Relaxed structures from a DFT study of these cases:
- B2H6 adsorbed on amorphous HfO2 with 6.7 OH per nm²
- the reaction O-H* + B2H6 → O-B2H5* + H2 on amorphous HfO2 with 6.7 OH per nm²

They can include metastable forms and reference structures, such as a clean host or a free molecule. Learned potentials proposed many of the starting structures, and made any amorphous part.

A slab (B2H20Hf28O63), relaxed in r2SCAN+rVV10 with the first 49 atoms held:
113
Lattice="11.0452 0 0 -0.3012 10.8186 0 0 0 32.5" pbc="T T F"
H 3.936 6.808 6
O 4.146 7.474 6.655
H 0.503 1.544 7.021
H 2.618 3.776 7.006
O 1.034 0.885 7.479
O 1.971 3.436 7.627
H 6.892 8.544 7.691
O 1.544 9.102 7.87
O 9.528 8.735 8.066
Hf 3.057 7.979 8.209
H 4.377 10.627 8.22
O 2.018 6.307 8.3
O 4.565 9.685 8.312
O 6.901 8.256 8.61
Hf -0.088 9.996 8.558
O 10.165 4.413 8.75
Hf 2.333 1.742 8.914
O 4.261 1.958 8.916
Hf 1.026 4.792 8.981
H 6.879 6.044 8.958
O 9.872 0.572 9.287
O 6.962 5.309 9.578
O 7.57 2.533 9.751
Hf 8.725 8.243 9.782
O 1.72 0.124 9.932
Hf 5.617 9.168 10.042
O 1.548 3.061 10.13
Hf 8.717 4.309 10.109
O 3.958 7.954 10.117
Hf 5.618 2.347 10.356
O 9.403 6.454 10.39
O 10.53 9.066 10.431
O 5.564 0.263 10.567
Hf 8.797 1.012 10.78
O 7.66 9.826 10.836
O 0.983 5.385 10.872
O 5.046 4.194 10.951
O 6.887 7.56 10.973
O 9.74 2.813 11.216
Hf 6.206 5.764 11.69
O 1.466 8.172 11.661
Hf 0.732 10.249 11.7
Hf -0.152 6.857 11.828
Hf 0.517 3.438 11.92
O 7.726 4.499 11.956
O 4.279 2.08 12.061
O 6.846 1.814 12.203
Hf 3.387 7.977 12.179
O 5.192 9.052 12.168
O 9.959 0.163 12.259
O 0.983 1.476 12.337
O 4.176 6.113 12.329
O 2.798 10.175 12.546
Hf 5.153 0.299 12.633
O 10.294 5.04 12.592
Hf 7.381 8.701 12.75
Hf 4.029 4.004 12.769
O 9.404 8.092 12.791
O 2.092 3.877 13.159
O 6.733 6.885 13.47
O 6.686 10.462 13.503
Hf 7.484 3.125 13.601
O 5.776 4.238 13.613
O 0.45 9.903 13.727
O 0.389 6.871 13.916
Hf 10.787 1.062 13.986
O -0.07 3.155 14.207
O 3.019 8.111 14.241
O 8.857 1.722 14.254
O 4.424 0.164 14.526
Hf 10.226 5.15 14.577
O 8.282 4.691 14.801
Hf 10.155 8.593 14.751
O 7.941 8.762 14.839
Hf 2.246 10.083 14.758
H 5.816 4.838 14.942
O 3.212 5.206 15.016
O 1.566 1.226 15.07
O 6.577 1.881 15.124
Hf 7.916 0.132 15.159
Hf 1.862 3.321 15.157
O 3.897 2.856 15.296
Hf 7.417 6.692 15.378
Hf 1.93 6.801 15.373
O 9.631 10.516 15.387
O 9.456 6.833 15.616
O 0.751 5.047 15.811
O 5.903 5.275 15.863
O 0.993 8.618 15.858
Hf 4.926 1.322 16.088
H 9.957 2.902 16.717
O 3.109 10.675 16.705
O 6.211 10.669 16.691
Hf 4.181 4.673 16.805
O 6.611 7.648 16.94
H 6.111 9.735 16.96
H 8.004 3.424 17.063
O 2.343 3.589 17.243
O 2.947 6.453 17.173
B 9.016 2.648 17.396
H 8.627 1.526 17.524
H 6.037 7.139 17.533
H 2.508 10.721 17.453
O 5.026 2.798 17.613
H 1.67 4.17 17.616
H 3.157 6.919 17.986
H 8.611 5.05 18.131
B 8.223 3.932 18.256
H 5.515 2.83 18.436
O 4.915 5.543 18.48
H 9.226 3.154 18.595
H 7.317 3.673 18.986
H 5.664 5.21 18.977

A slab (B2H20Hf28O63), relaxed in r2SCAN+rVV10 with the first 49 atoms held:
113
Lattice="11.0452 0 0 -0.3012 10.8186 0 0 0 32.5" pbc="T T F"
H 3.936 6.808 6
O 4.146 7.474 6.655
H 0.503 1.544 7.021
H 2.618 3.776 7.006
O 1.034 0.885 7.479
O 1.971 3.436 7.627
H 6.892 8.544 7.691
O 1.544 9.102 7.87
O 9.528 8.735 8.066
Hf 3.057 7.979 8.209
H 4.377 10.627 8.22
O 2.018 6.307 8.3
O 4.565 9.685 8.312
O 6.901 8.256 8.61
Hf -0.088 9.996 8.558
O 10.165 4.413 8.75
Hf 2.333 1.742 8.914
O 4.261 1.958 8.916
Hf 1.026 4.792 8.981
H 6.879 6.044 8.958
O 9.872 0.572 9.287
O 6.962 5.309 9.578
O 7.57 2.533 9.751
Hf 8.725 8.243 9.782
O 1.72 0.124 9.932
Hf 5.617 9.168 10.042
O 1.548 3.061 10.13
Hf 8.717 4.309 10.109
O 3.958 7.954 10.117
Hf 5.618 2.347 10.356
O 9.403 6.454 10.39
O 10.53 9.066 10.431
O 5.564 0.263 10.567
Hf 8.797 1.012 10.78
O 7.66 9.826 10.836
O 0.983 5.385 10.872
O 5.046 4.194 10.951
O 6.887 7.56 10.973
O 9.74 2.813 11.216
Hf 6.206 5.764 11.69
O 1.466 8.172 11.661
Hf 0.732 10.249 11.7
Hf -0.152 6.857 11.828
Hf 0.517 3.438 11.92
O 7.726 4.499 11.956
O 4.279 2.08 12.061
O 6.846 1.814 12.203
Hf 3.387 7.977 12.179
O 5.192 9.052 12.168
O 9.959 0.164 12.259
O 0.983 1.476 12.337
O 4.177 6.114 12.331
O 2.797 10.175 12.547
Hf 5.154 0.299 12.634
O 10.294 5.04 12.592
Hf 7.381 8.701 12.75
Hf 4.03 4.004 12.771
O 9.404 8.093 12.79
O 2.092 3.879 13.158
O 6.734 6.884 13.471
O 6.688 10.463 13.502
Hf 7.485 3.125 13.6
O 5.778 4.239 13.613
O 0.45 9.903 13.727
O 0.389 6.871 13.916
Hf 10.787 1.062 13.986
O -0.069 3.155 14.205
O 3.018 8.111 14.241
O 8.858 1.723 14.256
O 4.424 0.163 14.525
Hf 10.227 5.15 14.576
O 8.284 4.689 14.802
Hf 10.155 8.593 14.751
O 7.941 8.762 14.84
Hf 2.247 10.083 14.757
H 5.821 4.833 14.945
O 3.214 5.208 15.016
O 1.566 1.226 15.07
O 6.576 1.88 15.121
Hf 7.915 0.132 15.16
Hf 1.863 3.321 15.154
O 3.898 2.857 15.288
Hf 7.416 6.692 15.379
Hf 1.929 6.802 15.372
O 9.631 10.516 15.387
O 9.456 6.834 15.616
O 0.751 5.046 15.809
O 5.906 5.272 15.866
O 0.992 8.618 15.857
Hf 4.926 1.324 16.086
H 10 2.855 16.73
O 3.109 10.675 16.703
O 6.208 10.669 16.689
Hf 4.18 4.675 16.804
O 6.604 7.652 16.935
H 8.063 3.437 17.042
H 6.106 9.734 16.956
O 2.344 3.587 17.24
O 2.943 6.453 17.174
B 9.041 2.626 17.392
H 8.613 1.517 17.508
H 6.027 7.143 17.527
H 2.506 10.725 17.45
O 5.024 2.8 17.61
H 1.671 4.168 17.612
H 3.153 6.919 17.987
H 8.711 5.039 18.123
B 8.279 3.936 18.24
H 5.511 2.831 18.434
O 4.912 5.546 18.479
H 9.246 3.12 18.598
H 7.348 3.713 18.95
H 5.668 5.217 18.969

A slab (B2H20Hf28O63), relaxed in r2SCAN+rVV10 with the first 49 atoms held:
113
Lattice="11.0452 0 0 -0.3012 10.8186 0 0 0 32.5" pbc="T T F"
H 3.936 6.808 6
O 4.146 7.474 6.655
H 0.503 1.544 7.021
H 2.618 3.776 7.006
O 1.034 0.885 7.479
O 1.971 3.436 7.627
H 6.892 8.544 7.691
O 1.544 9.102 7.87
O 9.528 8.735 8.066
Hf 3.057 7.979 8.209
H 4.377 10.627 8.22
O 2.018 6.307 8.3
O 4.565 9.685 8.312
O 6.901 8.256 8.61
Hf -0.088 9.996 8.558
O 10.165 4.413 8.75
Hf 2.333 1.742 8.914
O 4.261 1.958 8.916
Hf 1.026 4.792 8.981
H 6.879 6.044 8.958
O 9.872 0.572 9.287
O 6.962 5.309 9.578
O 7.57 2.533 9.751
Hf 8.725 8.243 9.782
O 1.72 0.124 9.932
Hf 5.617 9.168 10.042
O 1.548 3.061 10.13
Hf 8.717 4.309 10.109
O 3.958 7.954 10.117
Hf 5.618 2.347 10.356
O 9.403 6.454 10.39
O 10.53 9.066 10.431
O 5.564 0.263 10.567
Hf 8.797 1.012 10.78
O 7.66 9.826 10.836
O 0.983 5.385 10.872
O 5.046 4.194 10.951
O 6.887 7.56 10.973
O 9.74 2.813 11.216
Hf 6.206 5.764 11.69
O 1.466 8.172 11.661
Hf 0.732 10.249 11.7
Hf -0.152 6.857 11.828
Hf 0.517 3.438 11.92
O 7.726 4.499 11.956
O 4.279 2.08 12.061
O 6.846 1.814 12.203
Hf 3.387 7.977 12.179
O 5.192 9.052 12.168
O 9.958 0.162 12.259
O 0.982 1.476 12.335
O 4.174 6.113 12.33
O 2.797 10.176 12.548
Hf 5.155 0.301 12.635
O 10.296 5.04 12.592
Hf 7.381 8.7 12.747
Hf 4.026 4.004 12.767
O 9.403 8.09 12.787
O 2.09 3.872 13.161
O 6.732 6.888 13.469
O 6.687 10.46 13.5
Hf 7.48 3.123 13.613
O 5.773 4.242 13.61
O 0.449 9.902 13.726
O 0.386 6.873 13.92
Hf 10.787 1.064 13.98
O -0.072 3.154 14.21
O 3.011 8.109 14.243
O 8.858 1.719 14.256
O 4.424 0.159 14.527
Hf 10.221 5.149 14.578
Hf 10.155 8.586 14.744
O 8.279 4.695 14.804
O 7.945 8.765 14.836
Hf 2.247 10.085 14.758
H 5.796 4.863 14.927
O 3.197 5.205 15.018
O 1.568 1.221 15.068
O 6.564 1.866 15.101
Hf 7.911 0.134 15.155
Hf 1.858 3.324 15.162
O 3.898 2.862 15.297
Hf 7.415 6.693 15.377
Hf 1.925 6.802 15.379
O 9.636 10.516 15.389
O 9.456 6.834 15.618
O 0.742 5.045 15.817
O 5.878 5.307 15.845
O 0.983 8.625 15.865
Hf 4.924 1.324 16.088
O 3.109 10.68 16.707
O 6.214 10.682 16.696
Hf 4.182 4.675 16.803
H 10.465 2.299 16.917
O 6.629 7.649 16.949
H 6.118 9.751 16.975
O 2.347 3.589 17.245
O 2.95 6.457 17.174
H 10.882 0.355 17.423
H 6.041 7.148 17.534
H 2.505 10.756 17.452
B 10.124 1.407 17.63
O 5.035 2.804 17.612
H 1.67 4.159 17.628
H 8.974 1.086 17.694
H 3.153 6.921 17.989
H 5.399 2.801 18.498
O 4.908 5.534 18.489
B 0.237 0.604 18.647
H 1.376 0.954 18.606
H 10.55 1.673 18.856
H 5.66 5.205 18.984
H 10.614 10.552 19.367

A slab (B2H20Hf28O63), relaxed in r2SCAN+rVV10 with the first 49 atoms held:
113
Lattice="11.0452 0 0 -0.3012 10.8186 0 0 0 32.5" pbc="T T F"
H 3.936 6.808 6
O 4.146 7.474 6.655
H 0.503 1.544 7.021
H 2.618 3.776 7.006
O 1.034 0.885 7.479
O 1.971 3.436 7.627
H 6.892 8.544 7.691
O 1.544 9.102 7.87
O 9.528 8.735 8.066
Hf 3.057 7.979 8.209
H 4.377 10.627 8.22
O 2.018 6.307 8.3
O 4.565 9.685 8.312
O 6.901 8.256 8.61
Hf -0.088 9.996 8.558
O 10.165 4.413 8.75
Hf 2.333 1.742 8.914
O 4.261 1.958 8.916
Hf 1.026 4.792 8.981
H 6.879 6.044 8.958
O 9.872 0.572 9.287
O 6.962 5.309 9.578
O 7.57 2.533 9.751
Hf 8.725 8.243 9.782
O 1.72 0.124 9.932
Hf 5.617 9.168 10.042
O 1.548 3.061 10.13
Hf 8.717 4.309 10.109
O 3.958 7.954 10.117
Hf 5.618 2.347 10.356
O 9.403 6.454 10.39
O 10.53 9.066 10.431
O 5.564 0.263 10.567
Hf 8.797 1.012 10.78
O 7.66 9.826 10.836
O 0.983 5.385 10.872
O 5.046 4.194 10.951
O 6.887 7.56 10.973
O 9.74 2.813 11.216
Hf 6.206 5.764 11.69
O 1.466 8.172 11.661
Hf 0.732 10.249 11.7
Hf -0.152 6.857 11.828
Hf 0.517 3.438 11.92
O 7.726 4.499 11.956
O 4.279 2.08 12.061
O 6.846 1.814 12.203
Hf 3.387 7.977 12.179
O 5.192 9.052 12.168
O 9.951 0.167 12.264
O 0.979 1.475 12.336
O 4.176 6.113 12.33
O 2.797 10.174 12.545
Hf 5.153 0.299 12.635
O 10.292 5.04 12.589
Hf 7.38 8.701 12.75
Hf 4.028 4.005 12.769
O 9.403 8.092 12.79
O 2.092 3.874 13.159
O 6.734 6.883 13.469
O 6.688 10.464 13.503
Hf 7.48 3.122 13.603
O 5.775 4.237 13.613
O 0.449 9.902 13.725
O 0.39 6.869 13.915
Hf 10.784 1.062 13.988
O -0.071 3.156 14.204
O 3.017 8.11 14.241
O 8.857 1.729 14.277
O 4.42 0.161 14.525
Hf 10.226 5.152 14.573
Hf 10.154 8.591 14.749
O 8.284 4.684 14.809
O 7.936 8.759 14.84
Hf 2.243 10.082 14.757
H 5.812 4.843 14.94
O 3.209 5.203 15.015
O 1.565 1.225 15.068
O 6.567 1.873 15.115
Hf 7.913 0.128 15.164
Hf 1.859 3.321 15.158
O 3.894 2.855 15.299
Hf 7.415 6.693 15.378
Hf 1.93 6.8 15.373
O 9.63 10.509 15.381
O 9.455 6.833 15.612
O 0.746 5.046 15.81
O 5.897 5.282 15.859
O 0.99 8.616 15.857
Hf 4.922 1.319 16.088
O 3.103 10.674 16.704
O 6.2 10.66 16.688
H 8.412 3.329 16.843
Hf 4.182 4.669 16.804
H 10.285 2.478 16.856
O 6.614 7.646 16.945
H 6.101 9.726 16.955
O 2.342 3.588 17.243
O 2.948 6.451 17.172
H 8.617 1.384 17.434
B 9.21 2.419 17.358
H 6.034 7.136 17.532
H 2.499 10.723 17.45
O 5.024 2.794 17.615
H 1.668 4.166 17.621
B 8.517 3.856 18.045
H 9.123 4.877 17.972
H 3.158 6.916 17.985
H 5.517 2.824 18.435
O 4.914 5.54 18.481
H 9.287 2.926 18.571
H 7.458 3.802 18.585
H 5.673 5.213 18.968

A slab (B2H20Hf28O63), relaxed in r2SCAN+rVV10 with the first 49 atoms held:
113
Lattice="11.0452 0 0 -0.3012 10.8186 0 0 0 32.5" pbc="T T F"
H 3.936 6.808 6
O 4.146 7.474 6.655
H 0.503 1.544 7.021
H 2.618 3.776 7.006
O 1.034 0.885 7.479
O 1.971 3.436 7.627
H 6.892 8.544 7.691
O 1.544 9.102 7.87
O 9.528 8.735 8.066
Hf 3.057 7.979 8.209
H 4.377 10.627 8.22
O 2.018 6.307 8.3
O 4.565 9.685 8.312
O 6.901 8.256 8.61
Hf -0.088 9.996 8.558
O 10.165 4.413 8.75
Hf 2.333 1.742 8.914
O 4.261 1.958 8.916
Hf 1.026 4.792 8.981
H 6.879 6.044 8.958
O 9.872 0.572 9.287
O 6.962 5.309 9.578
O 7.57 2.533 9.751
Hf 8.725 8.243 9.782
O 1.72 0.124 9.932
Hf 5.617 9.168 10.042
O 1.548 3.061 10.13
Hf 8.717 4.309 10.109
O 3.958 7.954 10.117
Hf 5.618 2.347 10.356
O 9.403 6.454 10.39
O 10.53 9.066 10.431
O 5.564 0.263 10.567
Hf 8.797 1.012 10.78
O 7.66 9.826 10.836
O 0.983 5.385 10.872
O 5.046 4.194 10.951
O 6.887 7.56 10.973
O 9.74 2.813 11.216
Hf 6.206 5.764 11.69
O 1.466 8.172 11.661
Hf 0.732 10.249 11.7
Hf -0.152 6.857 11.828
Hf 0.517 3.438 11.92
O 7.726 4.499 11.956
O 4.279 2.08 12.061
O 6.846 1.814 12.203
Hf 3.387 7.977 12.179
O 5.192 9.052 12.168
O 9.959 0.164 12.258
O 0.983 1.476 12.337
O 4.177 6.114 12.33
O 2.797 10.175 12.548
Hf 5.154 0.299 12.633
O 10.294 5.04 12.592
Hf 7.381 8.7 12.75
Hf 4.028 4.004 12.768
O 9.404 8.093 12.79
O 2.092 3.876 13.159
O 6.733 6.884 13.47
O 6.688 10.463 13.502
Hf 7.484 3.125 13.601
O 5.775 4.236 13.613
O 0.45 9.902 13.727
O 0.389 6.87 13.917
Hf 10.787 1.062 13.987
O -0.068 3.155 14.208
O 3.02 8.111 14.241
O 8.857 1.723 14.253
O 4.425 0.165 14.525
Hf 10.226 5.15 14.577
O 8.282 4.691 14.8
Hf 10.155 8.592 14.751
O 7.941 8.761 14.839
Hf 2.247 10.084 14.756
H 5.817 4.835 14.943
O 3.212 5.204 15.017
O 1.567 1.225 15.07
O 6.578 1.88 15.126
Hf 7.916 0.132 15.159
Hf 1.864 3.322 15.157
O 3.898 2.854 15.299
Hf 7.416 6.692 15.378
Hf 1.931 6.801 15.373
O 9.631 10.516 15.388
O 9.456 6.834 15.617
O 0.751 5.047 15.811
O 5.903 5.273 15.863
O 0.992 8.618 15.857
Hf 4.928 1.321 16.09
H 9.958 2.904 16.715
O 3.11 10.672 16.704
O 6.209 10.664 16.688
Hf 4.182 4.673 16.806
O 6.602 7.652 16.934
H 6.109 9.729 16.954
H 8.005 3.43 17.052
O 2.344 3.587 17.244
O 2.947 6.455 17.172
B 9.014 2.653 17.39
H 8.627 1.53 17.52
H 6.026 7.143 17.525
H 2.507 10.722 17.451
O 5.028 2.8 17.613
H 1.672 4.169 17.618
H 3.158 6.922 17.985
H 8.599 5.057 18.123
B 8.217 3.937 18.247
H 5.514 2.834 18.439
O 4.917 5.544 18.479
H 9.223 3.164 18.588
H 7.309 3.676 18.973
H 5.673 5.217 18.97

A slab (B2H20Hf28O63), relaxed in r2SCAN+rVV10 with the first 49 atoms held:
113
Lattice="11.0452 0 0 -0.3012 10.8186 0 0 0 32.5" pbc="T T F"
H 3.936 6.808 6
O 4.146 7.474 6.655
H 0.503 1.544 7.021
H 2.618 3.776 7.006
O 1.034 0.885 7.479
O 1.971 3.436 7.627
H 6.892 8.544 7.691
O 1.544 9.102 7.87
O 9.528 8.735 8.066
Hf 3.057 7.979 8.209
H 4.377 10.627 8.22
O 2.018 6.307 8.3
O 4.565 9.685 8.312
O 6.901 8.256 8.61
Hf -0.088 9.996 8.558
O 10.165 4.413 8.75
Hf 2.333 1.742 8.914
O 4.261 1.958 8.916
Hf 1.026 4.792 8.981
H 6.879 6.044 8.958
O 9.872 0.572 9.287
O 6.962 5.309 9.578
O 7.57 2.533 9.751
Hf 8.725 8.243 9.782
O 1.72 0.124 9.932
Hf 5.617 9.168 10.042
O 1.548 3.061 10.13
Hf 8.717 4.309 10.109
O 3.958 7.954 10.117
Hf 5.618 2.347 10.356
O 9.403 6.454 10.39
O 10.53 9.066 10.431
O 5.564 0.263 10.567
Hf 8.797 1.012 10.78
O 7.66 9.826 10.836
O 0.983 5.385 10.872
O 5.046 4.194 10.951
O 6.887 7.56 10.973
O 9.74 2.813 11.216
Hf 6.206 5.764 11.69
O 1.466 8.172 11.661
Hf 0.732 10.249 11.7
Hf -0.152 6.857 11.828
Hf 0.517 3.438 11.92
O 7.726 4.499 11.956
O 4.279 2.08 12.061
O 6.846 1.814 12.203
Hf 3.387 7.977 12.179
O 5.192 9.052 12.168
O 9.962 0.163 12.256
O 0.982 1.48 12.34
O 4.176 6.113 12.329
O 2.799 10.177 12.544
Hf 5.151 0.298 12.632
O 10.3 5.038 12.602
Hf 4.028 4.006 12.77
O 9.403 8.092 12.788
Hf 7.379 8.702 12.75
O 2.089 3.874 13.159
O 6.73 6.886 13.469
O 6.685 10.463 13.507
Hf 7.486 3.123 13.602
O 5.776 4.232 13.612
O 0.452 9.902 13.725
O 0.389 6.876 13.916
Hf 10.788 1.06 13.988
O -0.071 3.152 14.235
O 3.029 8.116 14.237
O 8.858 1.718 14.25
O 4.419 0.177 14.523
Hf 10.229 5.148 14.588
Hf 10.159 8.586 14.747
O 8.275 4.693 14.796
O 7.943 8.759 14.838
Hf 2.246 10.086 14.756
H 5.814 4.84 14.937
O 3.228 5.204 15.005
O 1.57 1.222 15.071
Hf 7.92 0.127 15.164
O 6.59 1.883 15.151
Hf 1.869 3.321 15.157
O 3.903 2.853 15.3
Hf 7.415 6.692 15.377
Hf 1.943 6.803 15.365
O 9.637 10.51 15.384
O 9.456 6.831 15.62
O 0.779 5.064 15.792
O 5.901 5.279 15.857
O 1 8.617 15.854
Hf 4.927 1.313 16.094
O 6.187 10.635 16.665
O 3.11 10.666 16.705
Hf 4.186 4.672 16.799
O 6.602 7.65 16.935
H 6.092 9.697 16.925
H 8.015 3.108 16.95
H 9.907 3.957 16.964
O 2.337 3.599 17.242
O 2.959 6.456 17.166
H 8.968 1.324 17.301
H 6.027 7.139 17.526
H 2.508 10.705 17.454
O 5.001 2.798 17.62
B 8.912 3.823 17.599
H 1.668 4.193 17.603
B 8.353 2.199 17.836
H 3.172 6.925 17.976
H 8.365 4.755 18.1
H 7.422 1.945 18.527
H 5.431 2.806 18.476
H 9.179 2.93 18.54
O 4.925 5.539 18.479
H 5.683 5.211 18.966

A slab (B2H18Hf28O63), relaxed in r2SCAN+rVV10 with the first 49 atoms held:
111
Lattice="11.0452 0 0 -0.3012 10.8186 0 0 0 32.5" pbc="T T F"
H 3.936 6.808 6
O 4.147 7.473 6.655
H 0.503 1.544 7.021
H 2.618 3.776 7.005
O 1.034 0.885 7.479
O 1.971 3.436 7.627
H 6.892 8.544 7.691
O 1.544 9.102 7.869
O 9.528 8.735 8.066
Hf 3.057 7.979 8.209
H 4.377 10.627 8.22
O 2.018 6.307 8.3
O 4.565 9.685 8.312
O 6.901 8.257 8.61
Hf -0.088 9.996 8.559
O 10.165 4.413 8.75
Hf 2.333 1.742 8.914
O 4.261 1.958 8.916
Hf 1.026 4.792 8.981
H 6.879 6.044 8.958
O 9.872 0.572 9.287
O 6.962 5.309 9.578
O 7.571 2.533 9.751
Hf 8.725 8.243 9.782
O 1.72 0.124 9.932
Hf 5.617 9.168 10.042
O 1.548 3.061 10.13
Hf 8.717 4.309 10.109
O 3.958 7.954 10.117
Hf 5.618 2.347 10.356
O 9.403 6.454 10.389
O 10.53 9.066 10.431
O 5.564 0.263 10.567
Hf 8.797 1.012 10.78
O 7.66 9.826 10.836
O 0.983 5.385 10.872
O 5.046 4.194 10.951
O 6.887 7.56 10.973
O 9.74 2.813 11.216
Hf 6.206 5.764 11.69
O 1.466 8.172 11.661
Hf 0.733 10.249 11.7
Hf -0.152 6.857 11.828
Hf 0.517 3.438 11.92
O 7.726 4.499 11.956
O 4.279 2.079 12.061
O 6.846 1.814 12.203
Hf 3.387 7.977 12.179
O 5.192 9.052 12.168
O 9.963 0.169 12.258
O 0.992 1.481 12.35
O 4.189 6.128 12.338
Hf 5.149 0.3 12.634
O 10.288 5.041 12.589
O 2.796 10.189 12.559
Hf 7.385 8.691 12.747
Hf 4.04 3.979 12.826
O 9.403 8.108 12.814
O 2.072 3.951 13.121
O 6.781 6.871 13.448
O 6.712 10.462 13.485
Hf 7.495 3.146 13.577
O 5.819 4.307 13.616
O 0.456 9.915 13.729
O 0.396 6.874 13.915
Hf 10.777 1.058 13.985
O -0.069 3.155 14.193
O 8.856 1.738 14.281
O 3.028 8.126 14.262
O 4.488 0.081 14.545
Hf 10.292 5.172 14.574
O 8.319 4.738 14.803
Hf 10.188 8.601 14.757
Hf 2.269 10.077 14.758
O 3.867 2.785 14.879
H 5.761 5.01 14.872
O 3.265 5.213 14.942
O 7.891 8.726 14.902
O 6.552 1.906 15.049
Hf 7.882 0.156 15.144
O 1.535 1.225 15.086
Hf 1.869 3.295 15.075
Hf 7.518 6.646 15.334
O 9.594 10.511 15.379
Hf 1.978 6.819 15.464
O 9.533 6.843 15.644
O 0.809 5.016 15.809
O 5.842 5.494 15.785
O 0.991 8.646 15.854
Hf 4.861 1.466 15.983
O 6.511 0.056 16.744
Hf 4.113 4.948 16.75
O 3.108 10.805 16.696
O 2.532 3.511 17.115
H 5.967 10.032 17.143
O 2.973 6.486 17.162
O 7.077 7.2 17.305
H 2.785 0.094 17.42
O 5.109 3.045 17.419
H 1.823 3.956 17.598
H 5.989 3.186 17.78
H 7.748 7.632 17.838
H 6.168 6.442 17.976
O 5.385 5.823 18.4
B 4.924 6.29 19.609
H 3.57 6.518 19.595
H 3.092 4.56 19.739
H 5.459 7.21 20.151
B 3.544 5.481 20.348
H 4.793 5.284 20.545
H 3.1 5.832 21.393
